Relaxed point defects in Mg3ZnS4 (I-42m)

Each is one defect in a periodic cell, named by the atoms that it adds and removes. Nearby atoms may have rearranged, and its site needn't be the most stable one. Unless it was free, the lattice is the bulk crystal's, which may come from another functional.

Mg in place of one S atom (Mg19S23Zn6, charge -2), relaxed in r2SCAN:
48
Lattice="2.7989 -8.3968 -5.588 2.7989 8.3968 -5.588 8.3968 -2.7989 5.588" pbc="T T T"
Mg 5.632 -2.904 -8.573
Mg 5.467 2.697 -8.404
S 4.19 -1.598 -7.162
S 9.722 -1.31 -7.1
S 4.317 4.404 -6.995
S 6.951 -4.147 -6.931
Mg 5.528 0.45 -6.831
Mg 3.168 2.548 -5.84
Mg 8.124 2.345 -5.713
Zn 5.577 -5.561 -5.637
Mg 8.42 -2.734 -5.591
S 12.463 -1.337 -4.465
Zn 6.336 0.786 -4.455
S 7.01 -6.903 -4.366
S 9.885 -4.229 -4.301
S 6.956 4.263 -4.281
S 4.17 -4.296 -4.236
S 9.928 1.293 -4.242
S 4.239 7.082 -4.21
S 7.006 -1.564 -4.022
S 4.066 1.483 -3.84
Mg 8.365 -5.532 -2.86
Mg 11.285 -2.755 -2.85
Mg 8.528 -0.082 -2.796
Mg 5.49 -7.98 -2.721
Mg 5.549 -2.958 -2.71
Mg 2.699 -0.058 -2.711
Mg 5.637 2.934 -2.722
S 9.761 -7.019 -1.516
S 9.74 4.174 -1.456
S 9.783 -1.57 -1.356
S 4.184 -1.431 -1.367
S 7.113 1.428 -1.431
S 1.369 1.469 -1.37
S 6.937 -4.339 -1.278
Zn 8.339 -8.378 -0.209
Mg 11.18 -5.65 -0.057
Zn 8.316 -2.875 -0.073
Mg 5.646 0.018 -0.071
Zn 8.474 2.776 -0.028
Zn 2.812 -2.697 0.06
S 9.888 1.313 1.122
S 9.764 -4.172 1.307
S 7.05 -1.43 1.319
Mg 8.398 -5.595 2.732
Mg 5.558 -2.753 2.726
Mg 8.471 0.04 2.663
Mg 8.354 -2.801 5.532

Mg in place of one S atom (Mg19S23Zn6, charge +3, atomic moments summing to 0.3 μB), relaxed in r2SCAN:
48
Lattice="2.7989 -8.3968 -5.588 2.7989 8.3968 -5.588 8.3968 -2.7989 5.588" pbc="T T T"
Mg 5.605 -2.863 -8.422
S 4.243 -1.362 -7.053
S 6.945 -4.238 -6.963
S 9.755 -1.365 -6.969
S 4.377 4.097 -6.927
Mg 5.914 2.515 -5.801
Zn 5.59 -5.632 -5.667
Mg 8.383 -2.849 -5.584
Zn 5.36 -0.416 -5.372
S 12.525 -1.47 -4.365
S 6.938 -6.949 -4.275
S 9.849 -4.265 -4.271
S 4.291 -4.184 -4.342
S 4.318 1.388 -4.277
S 6.97 4.135 -4.261
S 4.225 6.9 -4.285
S 6.994 -1.379 -4.2
S 9.987 1.276 -4.16
Mg 2.591 -5.414 -3.294
Mg 5.725 -8.539 -3.01
Mg 8.439 -5.647 -2.863
Mg 11.162 -2.807 -2.862
Mg 5.613 -2.844 -2.793
Mg 2.782 -0.035 -2.8
Mg 8.421 0.003 -2.776
Mg 8.422 5.619 -2.702
Mg 5.623 2.767 -2.607
S 9.747 -7.091 -1.416
S 7.148 -4.135 -1.449
S 9.778 -1.465 -1.397
S 4.195 -1.442 -1.408
S 1.451 1.415 -1.423
S 9.773 4.072 -1.424
S 7.076 1.388 -1.335
Zn 8.4 -8.441 -0.104
Mg 11.177 -5.606 -0.131
Zn 8.455 -2.776 -0.023
Zn 2.878 -2.695 -0.025
Mg 5.625 -0.027 0.007
Mg 11.063 -0.016 -0.005
Zn 8.404 2.785 -0.001
Mg 6.219 -5.237 0.385
S 9.794 -4.196 1.327
S 7.015 -1.531 1.348
S 9.732 1.422 1.357
Mg 8.379 -0.053 2.75
Mg 8.512 -5.62 2.834
Mg 8.42 -2.856 5.478

Mg in place of one S atom (Mg19S23Zn6, charge +1, atomic moments summing to 0.4 μB), loosely relaxed in r2SCAN:
48
Lattice="2.7989 -8.3968 -5.588 2.7989 8.3968 -5.588 8.3968 -2.7989 5.588" pbc="T T T"
Mg 5.57 -2.876 -8.43
Mg 8.132 0.05 -8.151
S 4.163 -1.46 -7.061
S 9.78 -1.362 -6.964
S 6.931 -4.252 -6.938
S 4.375 4.11 -6.934
Zn 5.98 -0.279 -6.188
Mg 5.984 2.422 -5.817
Zn 5.614 -5.657 -5.594
Mg 8.387 -2.826 -5.579
Zn 11.187 -0.052 -5.646
S 9.839 -4.294 -4.294
S 4.282 -4.198 -4.309
S 6.947 -1.353 -4.286
S 12.561 -1.442 -4.314
S 4.343 1.399 -4.31
S 9.909 1.329 -4.212
S 6.968 4.161 -4.221
S 4.243 6.918 -4.208
S 6.815 -7.006 -4.102
Mg 2.785 -5.562 -3.104
Mg 8.415 -5.638 -2.852
Mg 11.172 -2.848 -2.86
Mg 5.623 -2.786 -2.828
Mg 2.884 0.002 -2.841
Mg 8.361 -0.009 -2.831
Mg 5.577 2.765 -2.656
Mg 8.41 5.599 -2.738
S 7.208 -4.041 -1.461
S 9.736 -7.078 -1.385
S 4.195 -1.441 -1.367
S 9.792 -1.424 -1.431
S 1.486 1.39 -1.401
S 9.778 4.077 -1.394
S 7.009 1.365 -1.32
Mg 11.163 -5.609 -0.054
Mg 0.047 -0.079 -0.06
Mg 5.983 -5.413 0.015
Zn 2.86 -2.708 0.032
Zn 8.48 -2.728 0
Mg 11.133 -0.036 -0.001
Zn 8.402 2.741 -0.022
Mg 5.541 -0.009 0.11
S 9.732 1.377 1.337
S 9.796 -4.152 1.365
S 7.036 -1.486 1.38
Mg 8.476 -5.624 2.795
Mg 8.4 -0.044 2.808

Mg in place of one S atom (Mg19S23Zn6, charge -1, atomic moments summing to 0.3 μB), relaxed in r2SCAN:
48
Lattice="2.7989 -8.3968 -5.588 2.7989 8.3968 -5.588 8.3968 -2.7989 5.588" pbc="T T T"
Mg 5.592 -2.748 -8.433
Mg 7.879 0.385 -8.272
S 6.934 -4.28 -7.056
S 4.06 -1.438 -7.099
S 9.647 -1.289 -7.048
S 4.287 4.263 -6.996
Mg 5.453 0.475 -6.438
Mg 8.403 -2.934 -5.668
Zn 11.079 0.011 -5.675
Mg 8.302 2.687 -5.682
Zn 5.547 -5.564 -5.636
Zn 7.829 0.034 -5.628
Mg 2.894 2.836 -5.589
S 12.422 -1.327 -4.371
S 9.812 -4.341 -4.296
S 4.191 -4.181 -4.308
S 4.325 1.327 -4.339
S 6.948 4.247 -4.275
S 4.211 7.008 -4.28
S 6.807 -6.933 -4.209
S 9.857 1.349 -4.122
S 7.261 -1.609 -3.984
Mg 2.852 -5.718 -2.865
Mg 11.11 -2.801 -2.925
Mg 2.834 0.042 -2.88
Mg 5.625 2.76 -2.876
Mg 8.292 -5.584 -2.828
Mg 5.567 -2.856 -2.773
Mg 8.486 -0.039 -2.616
S 9.663 -7.037 -1.428
S 4.157 -1.399 -1.411
S 7 1.413 -1.356
S 1.42 1.453 -1.439
S 9.693 4.194 -1.398
S 7.014 -4.18 -1.304
S 9.86 -1.478 -1.271
Mg 11.089 -5.594 -0.054
Mg 11.155 -11.156 -0.036
Zn 8.379 -2.795 0.006
Zn 2.784 -2.747 -0.026
Mg 5.499 0.04 0.037
Zn 8.413 2.756 -0.037
S 6.995 -1.408 1.346
S 9.782 1.426 1.317
S 9.732 -4.144 1.374
Mg 8.41 -5.563 2.84
Mg 5.523 -2.754 2.759
Mg 8.37 0.039 2.756

Mg in place of one S atom (Mg19S23Zn6, charge -3, atomic moments summing to 0.3 μB), relaxed in r2SCAN:
48
Lattice="2.7989 -8.3968 -5.588 2.7989 8.3968 -5.588 8.3968 -2.7989 5.588" pbc="T T T"
Mg 5.619 -2.638 -8.352
Mg 5.798 2.635 -8.28
Mg 7.911 0.29 -8.014
S 3.768 -1.521 -7.256
S 6.922 -4.311 -7.112
S 9.797 -1.301 -7.076
S 4.365 4.332 -6.977
Mg 5.151 0.356 -6.567
Mg 8.265 -2.748 -5.807
Mg 8.214 2.473 -5.665
Mg 2.929 2.868 -5.65
Zn 5.598 -5.58 -5.618
Zn 7.269 -0.008 -5.398
S 9.722 -4.267 -4.439
S 4.197 -4.198 -4.309
S 12.509 -1.325 -4.339
S 4.206 1.329 -4.292
S 7.002 4.268 -4.257
S 4.256 7.046 -4.252
S 6.851 -6.963 -4.232
S 10.047 1.375 -4.141
S 7.323 -1.811 -3.788
Mg 10.967 -2.717 -3.032
Mg 5.663 2.717 -2.953
Mg 8.298 -5.549 -2.865
Mg 2.825 0.036 -2.822
Mg 8.453 0.083 -2.811
Mg 5.569 -2.98 -2.671
S 9.688 -7.047 -1.487
S 4.2 -1.398 -1.389
S 7.036 1.441 -1.368
S 1.414 1.462 -1.424
S 9.754 4.189 -1.395
S 9.826 -1.357 -1.34
S 7.03 -4.278 -1.212
Zn 8.354 -8.404 -0.095
Zn 8.413 -2.764 -0.094
Mg 11.187 -11.16 -0.014
Mg 11.043 -5.643 -0.03
Zn 2.832 -2.717 0.041
Mg 5.563 0.059 0.024
Zn 8.413 2.798 -0.019
S 7.064 -1.395 1.321
S 9.841 1.485 1.296
S 9.763 -4.097 1.359
Mg 8.436 0.072 2.718
Mg 8.49 -5.54 2.833
Mg 5.6 -2.749 2.754

Zn in place of one S atom (Mg18S23Zn7, charge +4), relaxed in r2SCAN:
48
Lattice="2.7989 -8.3968 -5.588 2.7989 8.3968 -5.588 8.3968 -2.7989 5.588" pbc="T T T"
Zn 5.413 -0.203 -8.624
Mg 5.619 -3.066 -8.312
S 4.322 -1.282 -6.962
S 7.017 -4.282 -6.876
S 9.809 -1.371 -6.862
S 4.277 4.213 -6.908
Zn 5.598 -5.598 -5.586
Mg 8.39 -2.855 -5.514
Zn 5.34 -0.289 -5.114
S 4.303 -4.115 -4.283
S 6.96 -6.918 -4.224
S 9.855 -4.26 -4.189
S 7.022 -1.356 -4.153
S 4.262 1.411 -4.196
S 4.111 6.979 -4.167
S 12.622 -1.469 -4.149
S 9.921 1.35 -4.128
S 6.933 4.317 -4.135
Mg 6.035 -8.786 -3.183
Mg 2.531 -5.176 -3.179
Mg 8.403 -5.596 -2.783
Mg 2.786 0.05 -2.783
Mg 5.634 -2.775 -2.712
Mg 10.95 -2.752 -2.728
Mg 8.399 0.05 -2.708
Mg 5.635 2.789 -2.723
Mg 8.437 5.629 -2.682
S 9.787 -7.036 -1.369
S 1.468 1.521 -1.398
S 9.76 4.13 -1.363
S 7.073 -4.148 -1.346
S 4.177 -1.363 -1.349
S 9.711 -1.386 -1.278
S 7.088 1.497 -1.334
Zn 8.187 -8.139 -0.22
Zn 3.066 -2.975 -0.228
Mg 11.137 -5.566 -0.012
Zn 8.373 -2.75 0.049
Mg 11.174 0.004 0.033
Mg 5.673 0.076 -0.009
Zn 8.422 2.816 0.045
Mg 5.972 -5.218 0.435
S 9.772 -4.126 1.367
S 6.976 -1.448 1.393
S 9.748 1.439 1.368
Mg 8.383 -0.01 2.738
Mg 8.479 -5.542 2.869
Mg 8.435 -2.763 5.331

Zn in place of one S atom (Mg18S23Zn7, charge -2), relaxed in r2SCAN:
48
Lattice="2.7989 -8.3968 -5.588 2.7989 8.3968 -5.588 8.3968 -2.7989 5.588" pbc="T T T"
Mg 5.647 -2.812 -8.422
S 9.651 -1.339 -7.167
Zn 6.02 1.162 -7.056
S 4.243 4.357 -7.026
S 7.038 -4.18 -6.93
S 4.353 -1.464 -6.941
Mg 8.147 2.305 -5.771
Zn 5.616 -5.551 -5.669
Mg 3.132 2.615 -5.681
Mg 8.462 -2.744 -5.539
Zn 5.559 5.615 -5.537
Zn 5.931 0.223 -4.967
S 12.346 -1.321 -4.581
S 7.023 -6.879 -4.35
S 4.204 -4.223 -4.32
S 6.93 4.128 -4.322
S 4.218 7.054 -4.251
S 9.98 -4.167 -4.19
S 9.811 1.263 -4.231
S 7.038 -1.572 -3.923
S 4.124 1.353 -3.835
Mg 2.546 -5.568 -3.132
Mg 8.401 -5.499 -2.863
Mg 11.114 2.779 -2.861
Mg 8.301 5.583 -2.9
Mg 5.443 -7.988 -2.789
Mg 5.527 -2.988 -2.673
Mg 11.534 -2.673 -2.698
Mg 2.679 -0.105 -2.677
Mg 8.519 -0.102 -2.685
Mg 5.661 2.806 -2.715
S 9.737 -7.01 -1.499
S 9.701 4.168 -1.456
S 1.372 1.464 -1.36
S 6.966 -4.335 -1.265
S 9.868 -1.552 -1.283
S 4.161 -1.48 -1.32
S 7.134 1.414 -1.337
Zn 8.204 -8.358 -0.283
Mg 11.195 -5.579 -0.114
Mg 11.124 5.599 -0.058
Zn 8.352 -2.882 -0.044
Mg 5.625 -0.004 -0.038
Zn 8.477 2.801 0.045
S 9.739 -4.214 1.345
S 7.039 -1.459 1.338
S 9.908 1.367 1.254
Mg 8.441 0.032 2.698

Zn in place of one S atom (Mg18S23Zn7, charge -4), loosely relaxed in r2SCAN:
48
Lattice="2.7989 -8.3968 -5.588 2.7989 8.3968 -5.588 8.3968 -2.7989 5.588" pbc="T T T"
Mg 5.723 0.166 -10.62
Mg 5.526 2.737 -8.44
Mg 5.9 -2.086 -8.048
Zn 6.354 0.619 -7.583
S 9.876 -1.534 -7.197
S 4.125 4.218 -7.061
S 6.989 -4.106 -6.937
S 3.903 -1.57 -6.713
Mg 7.877 2.177 -6.087
Zn 10.894 0.048 -5.828
Zn 5.605 -5.528 -5.65
Mg 8.437 -2.664 -5.58
Zn 5.54 0.071 -5.52
Mg 2.845 2.846 -5.465
S 12.298 -1.086 -4.451
S 4.498 6.759 -4.479
S 7.081 -6.9 -4.405
S 7.042 4.015 -4.352
S 4.201 -4.242 -4.262
S 9.64 1.374 -4.325
S 9.949 -4.042 -4.164
S 6.985 -1.435 -4.041
S 4.103 1.371 -3.951
Mg 5.687 -8.428 -2.966
Mg 8.433 -5.471 -2.913
Mg 5.624 -2.936 -2.786
Mg 8.449 -0.033 -2.751
Mg 10.993 2.762 -2.784
Mg 2.672 -0.07 -2.655
Mg 5.608 2.853 -2.749
Mg 11.682 -2.579 -2.606
S 9.613 -7.058 -1.511
S 7.008 -4.29 -1.352
S 4.232 -1.497 -1.422
S 9.849 -1.419 -1.293
S 1.352 1.452 -1.268
S 7.136 1.503 -1.331
S 9.84 4.245 -1.253
Zn 2.914 -3.041 -0.16
Zn 8.401 -2.868 -0.112
Mg 5.675 -0.016 -0.093
Mg 10.924 -5.782 0.09
Zn 8.477 2.913 0.126
S 7.093 -1.452 1.308
S 9.622 -4.2 1.451
S 9.839 1.559 1.476
Mg 5.694 -2.971 2.676
Mg 8.436 0.053 2.78

Zn in place of one S atom (Mg18S23Zn7, charge -1, atomic moments summing to 0.4 μB), loosely relaxed in r2SCAN:
48
Lattice="2.7989 -8.3968 -5.588 2.7989 8.3968 -5.588 8.3968 -2.7989 5.588" pbc="T T T"
Mg 5.627 -2.745 -8.415
S 9.734 -1.325 -7.127
Zn 6.296 1.034 -7.127
S 4.432 -1.214 -6.98
S 4.223 4.201 -7.022
S 6.986 -4.147 -6.944
Zn 5.596 -5.545 -5.675
Mg 2.895 -2.662 -5.711
Mg 8.421 -2.714 -5.572
Mg 8.14 2.361 -5.599
Mg 2.903 2.718 -5.565
Zn 5.574 5.518 -5.617
Zn 6.055 0.387 -4.895
S 12.381 -1.363 -4.477
S 7.013 -6.892 -4.37
S 4.22 -4.193 -4.332
S 6.932 4.155 -4.278
S 4.241 6.95 -4.336
S 9.874 -4.205 -4.236
S 9.848 1.254 -4.216
S 7.028 -1.54 -3.946
S 4.121 1.378 -3.933
Mg 2.642 -5.589 -3.117
Mg 5.538 -8.22 -2.962
Mg 8.339 5.573 -2.875
Mg 8.368 -5.548 -2.837
Mg 11.3 -2.767 -2.799
Mg 11.159 2.756 -2.835
Mg 5.544 -2.96 -2.688
Mg 2.696 -0.073 -2.699
Mg 8.503 -0.089 -2.694
Mg 5.607 2.836 -2.719
S 9.779 -6.964 -1.439
S 7.094 1.42 -1.373
S 1.369 1.461 -1.357
S 9.722 4.146 -1.438
S 6.913 -4.373 -1.262
S 9.811 -1.551 -1.272
S 4.14 -1.493 -1.347
Zn 8.297 -8.355 -0.211
Mg 5.617 -0.024 -0.062
Zn 8.325 -2.922 -0.013
Zn 8.418 2.803 0.004
Mg 11.14 5.581 -0.043
S 7.031 -1.465 1.328
S 9.806 1.438 1.328
S 9.751 -4.214 1.351
Mg 8.393 0.019 2.736

Zn in place of one S atom (Mg18S23Zn7, charge -3, atomic moments summing to 0.4 μB), loosely relaxed in r2SCAN:
48
Lattice="2.7989 -8.3968 -5.588 2.7989 8.3968 -5.588 8.3968 -2.7989 5.588" pbc="T T T"
Mg 5.57 -2.787 -8.436
S 9.699 -1.325 -7.134
Zn 6.191 1.106 -7.093
S 4.165 4.384 -7.071
S 4.192 -1.472 -7
S 6.976 -4.159 -6.93
Mg 3.871 2.105 -6.081
Mg 8.036 2.434 -5.789
Zn 5.586 -5.556 -5.646
Mg 13.917 -2.767 -5.586
Mg 8.382 -2.684 -5.58
Zn 5.518 5.549 -5.59
Zn 6.088 0.254 -4.97
S 12.379 -1.268 -4.476
S 6.97 -6.919 -4.328
S 4.209 -4.176 -4.338
S 9.852 -4.168 -4.254
S 6.907 4.197 -4.25
S 4.207 6.976 -4.312
S 9.748 1.326 -4.249
S 7.084 -1.562 -3.848
S 4.191 1.299 -3.802
Mg 2.671 -5.517 -2.997
Mg 8.351 -5.518 -2.859
Mg 5.384 -8.152 -2.813
Mg 11.362 -2.772 -2.819
Mg 11.045 2.82 -2.85
Mg 5.523 -2.981 -2.659
Mg 2.674 -0.099 -2.666
Mg 5.638 2.835 -2.692
Mg 8.571 -0.064 -2.63
S 9.682 -7.023 -1.483
S 1.351 1.469 -1.353
S 9.671 4.214 -1.405
S 6.993 -4.294 -1.257
S 4.146 -1.49 -1.309
S 9.967 -1.5 -1.267
S 7.117 1.434 -1.326
Zn 8.208 -8.349 -0.193
Mg 11.123 -5.584 -0.109
Zn 8.426 -2.828 -0.079
Mg 5.612 0.001 -0.044
Zn 8.457 2.791 0.095
S 7.047 -1.446 1.318
S 9.824 1.416 1.304
S 9.71 -4.193 1.367
Mg 5.525 -2.776 2.709
Mg 8.426 0.064 2.698

One interstitial Zn atom (Mg48S64Zn17, charge +2), relaxed in r2SCAN:
129
Lattice="0 -11.1957 -11.1759 -11.1957 0 -11.1759 11.1957 0 -11.1759" pbc="T T T"
S 1.341 -9.847 -29.326
Mg 2.782 -8.408 -27.938
Zn 0.119 -11.068 -27.813
S -1.387 -9.843 -26.576
S 4.229 -9.839 -26.576
S 1.35 -6.96 -26.575
Mg -0.007 -8.392 -25.137
Mg 5.588 -8.417 -25.127
Mg 2.773 -5.603 -25.126
S -4.17 -9.753 -23.707
S 1.432 -9.759 -23.716
S 7.036 -9.771 -23.695
S -1.456 -7.032 -23.701
S 4.151 -7.04 -23.714
S 1.418 -4.153 -23.695
Mg 5.521 -11.134 -22.389
Zn -2.799 -8.432 -22.352
Zn 2.791 -8.401 -22.358
Mg 0.057 -5.669 -22.389
Mg 5.591 -5.598 -22.344
S -7.048 -9.755 -20.987
S -1.444 -9.757 -20.981
S 4.141 -9.751 -20.965
S 9.761 -9.732 -21.005
S -4.182 -7.065 -21.005
S 1.439 -7.049 -20.966
S 7.026 -7.04 -20.977
S 4.149 -4.162 -20.978
S 1.457 -1.426 -21.006
S -1.469 -4.135 -20.947
Mg -5.601 -8.433 -19.56
Mg -2.796 -5.78 -19.553
Mg 8.386 -5.588 -19.551
Zn -2.806 -2.803 -19.556
Mg 5.599 -2.803 -19.552
Mg 2.761 -11.184 -19.543
Mg 8.378 -11.015 -19.55
Mg 0.006 -8.428 -19.545
Mg 5.575 -8.37 -19.544
Mg 2.818 -5.614 -19.546
Mg 0.174 -2.809 -19.549
S -4.157 -4.151 -18.231
S -1.444 -1.436 -18.215
S -4.245 -9.846 -18.122
S 1.349 -9.839 -18.101
S 6.919 -9.814 -18.094
S -6.966 -6.959 -18.145
S -1.342 -6.985 -18.098
S 4.232 -6.956 -18.101
S 9.824 -6.951 -18.117
S 1.376 -4.269 -18.096
S 6.947 -4.24 -18.115
S 4.237 -1.363 -18.119
Mg -2.795 -8.439 -16.757
Mg 8.374 -8.363 -16.753
Zn 5.596 -5.593 -16.755
Zn 11.181 -5.594 -16.755
Mg 2.827 -2.813 -16.754
Mg 8.39 -2.8 -16.762
Zn 5.596 -0.007 -16.758
Zn 5.566 -11.179 -16.733
Mg 2.791 -8.398 -16.747
Zn 0.012 -5.622 -16.734
Zn -5.787 -5.784 -16.579
Mg -2.809 -2.802 -16.594
S -1.36 -9.843 -15.383
S 4.227 -9.834 -15.381
S -4.231 -6.966 -15.393
S 1.354 -6.961 -15.381
S 6.94 -6.952 -15.38
S -1.351 -4.264 -15.374
S -6.972 -4.227 -15.392
S 4.236 -4.248 -15.381
S 9.828 -4.239 -15.39
S 1.345 -1.38 -15.401
S 6.95 -1.36 -15.391
S -4.271 -1.344 -15.373
Mg -2.813 -11.188 -13.984
Mg 2.788 -11.192 -13.958
Mg -0.005 -8.399 -13.958
Mg 5.585 -8.396 -13.958
Mg 2.792 -5.603 -13.958
Mg 8.395 -5.607 -13.983
Mg 5.584 -2.795 -13.984
Mg 2.799 -0.002 -13.962
Mg -2.806 -5.597 -13.93
Mg -5.608 -2.797 -13.931
Mg -0.012 -2.808 -13.934
Mg -2.817 -0.003 -13.934
S 1.438 -9.749 -12.533
S -1.451 -7.043 -12.531
S 4.143 -7.045 -12.533
S -4.166 -4.155 -12.527
S 1.435 -4.161 -12.53
S 7.009 -4.18 -12.542
S 4.158 -1.451 -12.524
S -7.052 -1.441 -12.532
S -1.451 -1.442 -12.531
S 9.767 -1.422 -12.545
Zn 8.389 -2.8 -11.368
Mg 0.015 -11.172 -11.176
Zn -2.818 -8.366 -11.173
Zn 2.791 -8.397 -11.171
Mg -0.012 -5.598 -11.167
Mg 5.564 -5.624 -11.175
Zn -8.374 -2.809 -11.173
Zn -2.806 -2.796 -11.155
Zn 2.759 -2.794 -11.175
Mg -5.606 -0.005 -11.168
Mg -0.008 -0.003 -11.171
S 1.432 -7.042 -9.81
S -1.449 -4.158 -9.807
S 4.123 -4.177 -9.827
S 7.056 -1.465 -9.771
S -4.167 -1.439 -9.806
S 1.434 -1.439 -9.803
Mg -0.017 -8.366 -8.382
Mg 2.754 -5.594 -8.382
Mg -0.019 -2.796 -8.377
Mg 5.409 -2.791 -8.376
Mg -8.372 -0.008 -8.384
Mg -2.802 -0.011 -8.378
S 1.342 -4.238 -6.943
S -1.366 -1.358 -6.94
S 4.204 -1.337 -6.92
Mg 2.75 -2.789 -5.579
Zn -0.015 -0.006 -5.581
S 1.345 -1.352 -4.207
Mg 0 -2.806 -2.808

One interstitial Mg atom (Mg49S64Zn16, charge +2), relaxed in r2SCAN:
129
Lattice="0 -11.1957 -11.1759 -11.1957 0 -11.1759 11.1957 0 -11.1759" pbc="T T T"
S 1.36 -9.834 -29.307
S -1.364 -9.835 -26.578
S 4.242 -9.834 -26.572
S 1.36 -6.934 -26.584
Mg 0.061 -8.438 -25.208
S -4.177 -9.764 -23.735
S 7.046 -9.755 -23.713
S 1.441 -9.746 -23.707
S -1.436 -6.987 -23.714
S 4.162 -7.039 -23.716
S 1.496 -4.119 -23.749
Mg 5.594 -11.175 -22.364
Zn 2.85 -8.421 -22.354
Mg -2.795 -5.596 -22.351
Mg 0.256 -5.6 -22.351
Zn -2.798 -8.593 -22.35
S -1.416 -9.763 -20.967
S 4.168 -9.77 -20.98
S 9.753 -9.755 -20.989
S -7.035 -9.744 -20.995
S 1.496 -7.08 -20.951
S -4.156 -6.984 -20.987
S 7.04 -7.04 -20.987
S -1.434 -4.208 -20.988
S 4.163 -4.16 -20.985
S 1.442 -1.449 -20.996
Mg 5.607 -8.397 -19.564
Mg 8.408 -11.177 -19.549
Mg -5.653 -8.436 -19.495
Mg 0.027 -8.408 -19.528
Mg 2.836 -5.597 -19.537
Mg 0.063 -2.757 -19.496
Mg -2.793 -5.596 -19.309
S 6.947 -9.853 -18.137
S -4.229 -9.834 -18.124
S 1.367 -9.848 -18.119
S -1.324 -6.997 -18.072
S 4.243 -6.974 -18.125
S 9.838 -6.956 -18.131
S -6.954 -6.934 -18.119
S 1.362 -4.261 -18.118
S -4.265 -4.197 -18.073
S 6.96 -4.238 -18.132
S -1.362 -1.361 -18.124
S 4.243 -1.36 -18.13
Mg -8.395 -8.398 -16.764
Mg 2.802 -8.407 -16.763
Mg 8.401 -8.424 -16.809
Zn 5.59 -5.599 -16.805
Mg 2.802 -2.796 -16.764
Zn 0.017 0 -16.762
Zn 5.587 0.001 -16.762
Mg -2.797 -8.424 -16.72
Zn -5.607 -5.598 -16.718
Zn 0.019 -5.597 -16.715
Mg -2.794 -2.771 -16.719
S 6.931 -7 -15.45
S -1.344 -9.852 -15.388
S 4.235 -9.847 -15.403
S -4.235 -6.958 -15.394
S 1.364 -6.973 -15.397
S 4.243 -4.26 -15.408
S -6.954 -4.223 -15.4
S -1.357 -4.238 -15.394
S 9.866 -4.196 -15.45
S 1.36 -1.361 -15.396
S 6.967 -1.36 -15.401
S -4.249 -1.343 -15.388
Mg 8.398 -5.598 -14.214
Mg -2.803 -11.177 -13.976
Mg -5.591 -8.397 -13.964
Mg -0.003 -8.397 -13.962
Mg 5.575 -8.406 -13.995
Mg -8.36 -5.601 -13.989
Mg -2.796 -5.598 -13.96
Mg 2.769 -5.593 -13.986
Mg -5.59 -2.798 -13.962
Mg -0.002 -2.799 -13.964
Mg 5.542 -2.757 -14.031
Mg -2.79 -0.018 -13.977
Mg 2.802 0 -13.971
S 4.109 -7.075 -12.572
S 9.78 -1.431 -12.559
S 1.436 -9.767 -12.544
S -1.438 -7.04 -12.539
S -4.155 -4.156 -12.54
S 1.441 -4.156 -12.538
S 7.039 -4.208 -12.538
S -7.028 -1.426 -12.545
S -1.444 -1.44 -12.537
S 4.161 -1.449 -12.529
Mg 0.011 -11.175 -11.164
Zn -2.797 -8.386 -11.174
Zn 2.752 -8.415 -11.168
Mg -5.586 -5.599 -11.177
Mg -0.008 -5.596 -11.176
Mg 5.348 -5.595 -11.172
Zn -8.345 -2.777 -11.168
Zn -2.798 -2.809 -11.174
Zn 2.754 -2.773 -11.175
Zn 8.398 -2.599 -11.175
Mg -5.603 -0.018 -11.164
Mg 0.008 -0.019 -11.188
S 1.439 -7.035 -9.809
S -1.439 -4.155 -9.811
S 4.108 -4.115 -9.774
S -4.151 -1.439 -9.814
S 1.433 -1.424 -9.803
S 7.018 -1.43 -9.79
Mg -0.003 -8.395 -8.386
Mg -2.797 -5.598 -8.391
Mg 2.767 -5.598 -8.361
Mg -5.591 -2.799 -8.387
Mg -0.005 -2.798 -8.388
Mg 5.576 -2.787 -8.352
Mg -8.394 0.001 -8.381
Mg -2.805 -0.017 -8.375
Mg 2.801 0 -8.376
S -1.346 -1.342 -6.962
S 1.36 -4.221 -6.95
S 4.235 -1.347 -6.943
Zn 0.013 -5.595 -5.628
Mg -2.799 -2.771 -5.632
Mg 2.801 -2.788 -5.587
Zn 0.006 -0.001 -5.585
Zn 5.595 0.001 -5.585
S 1.367 -1.348 -4.228
Mg 0.027 -2.789 -2.819
Mg 2.801 0 -2.797
